Relaxed crystal structures

NbSe3 (P21/m), relaxed in r2SCAN+D4:
{"group": "P2_1/m", "cell": {"a": 10.15, "b": 3.498, "c": 15.646, "beta": 108.44}, "sites": [["Nb", "2e", 0.0347, 0.25, 0.3829], ["Nb", "2e", 0.3352, 0.25, 0.039], ["Nb", "2e", 0.387, 0.25, 0.707], ["Se", "2e", 0.1228, 0.25, 0.5673], ["Se", "2e", 0.4086, 0.25, 0.2235], ["Se", "2e", 0.4615, 0.25, 0.9063], ["Se", "2e", 0.5829, 0.25, 0.4113], ["Se", "2e", 0.7567, 0.25, 0.5852], ["Se", "2e", 0.779, 0.25, 0.2518], ["Se", "2e", 0.827, 0.25, 0.0749], ["Se", "2e", 0.8367, 0.25, 0.9254], ["Se", "2e", 0.9342, 0.25, 0.7357]]}
